Relaxed crystal structures

Ca2MgCd3 (P63/mmc), relaxed in r2SCAN:
{"group": "P6_3/mmc", "cell": {"a": 6.059, "c": 9.585}, "sites": [["Ca", "4f", "1/3", "2/3", 0.0616], ["Mg", "2a", 0, 0, 0], ["Cd", "6h", 0.8298, 0.6596, 0.25]]}

Cu3Cd2Sn (P63/mmc), relaxed in r2SCAN:
{"group": "P6_3/mmc", "cell": {"a": 5.186, "c": 8.488}, "sites": [["Cd", "4f", "1/3", "2/3", 0.074], ["Sn", "2a", 0, 0, 0], ["Cu", "6h", 0.8257, 0.6514, 0.25]]}

K2Cd3Pb (P63/mmc), relaxed in PBE:
{"group": "P6_3/mmc", "cell": {"a": 6.504, "c": 10.456}, "sites": [["K", "4f", "1/3", "2/3", 0.0597], ["Pb", "2a", 0, 0, 0], ["Cd", "6h", 0.8276, 0.6552, 0.25]]}

Ca2Cd3Pb (P63/mmc), relaxed in PBE:
{"group": "P6_3/mmc", "cell": {"a": 5.964, "c": 10.695}, "sites": [["Ca", "4f", "1/3", "2/3", 0.0731], ["Pb", "2a", 0, 0, 0], ["Cd", "6h", 0.8283, 0.6566, 0.25]]}

Cs2Cd3Pb (P63/mmc), relaxed in r2SCAN:
{"group": "P6_3/mmc", "cell": {"a": 6.893, "c": 10.428}, "sites": [["Cs", "4f", "1/3", "2/3", 0.0573], ["Pb", "2a", 0, 0, 0], ["Cd", "6h", 0.8374, 0.6748, 0.25]]}

Cs2NaCd3 (P63/mmc), no spin, relaxed in r2SCAN:
{"group": "P6_3/mmc", "cell": {"a": 6.86, "c": 11.578}, "sites": [["Cs", "4f", "1/3", "2/3", 0.0572], ["Na", "2a", 0, 0, 0], ["Cd", "6h", 0.8539, 0.7078, 0.25]]}

Cs2KCd3 (P63/mmc), relaxed in r2SCAN:
{"group": "P6_3/mmc", "cell": {"a": 7.399, "c": 11.655}, "sites": [["Cs", "4f", "1/3", "2/3", 0.0813], ["K", "2a", 0, 0, 0], ["Cd", "6h", 0.7991, 0.5982, 0.25]]}

KCd (P63/mmc), relaxed in r2SCAN:
{"group": "P6_3/mmc", "cell": {"a": 6.46, "c": 11.922}, "sites": [["K", "4f", "1/3", "2/3", 0.087], ["K", "2a", 0, 0, 0], ["Cd", "6h", 0.8195, 0.639, 0.25]]}

K2SrCd3 (P63/mmc), relaxed in PBE:
{"group": "P6_3/mmc", "cell": {"a": 7.162, "c": 10.3}, "sites": [["K", "4f", "1/3", "2/3", 0.0751], ["Sr", "2a", 0, 0, 0], ["Cd", "6h", 0.8087, 0.6174, 0.25]]}

Na2CaCd3 (P63/mmc), relaxed in PBE:
{"group": "P6_3/mmc", "cell": {"a": 6.278, "c": 10.211}, "sites": [["Na", "4f", "1/3", "2/3", 0.0734], ["Ca", "2a", 0, 0, 0], ["Cd", "6h", 0.8235, 0.647, 0.25]]}

K2BaCd3 (P63/mmc), relaxed in r2SCAN:
{"group": "P6_3/mmc", "cell": {"a": 7.184, "c": 10.377}, "sites": [["K", "4f", "1/3", "2/3", 0.083], ["Ba", "2a", 0, 0, 0], ["Cd", "6h", 0.8022, 0.6044, 0.25]]}
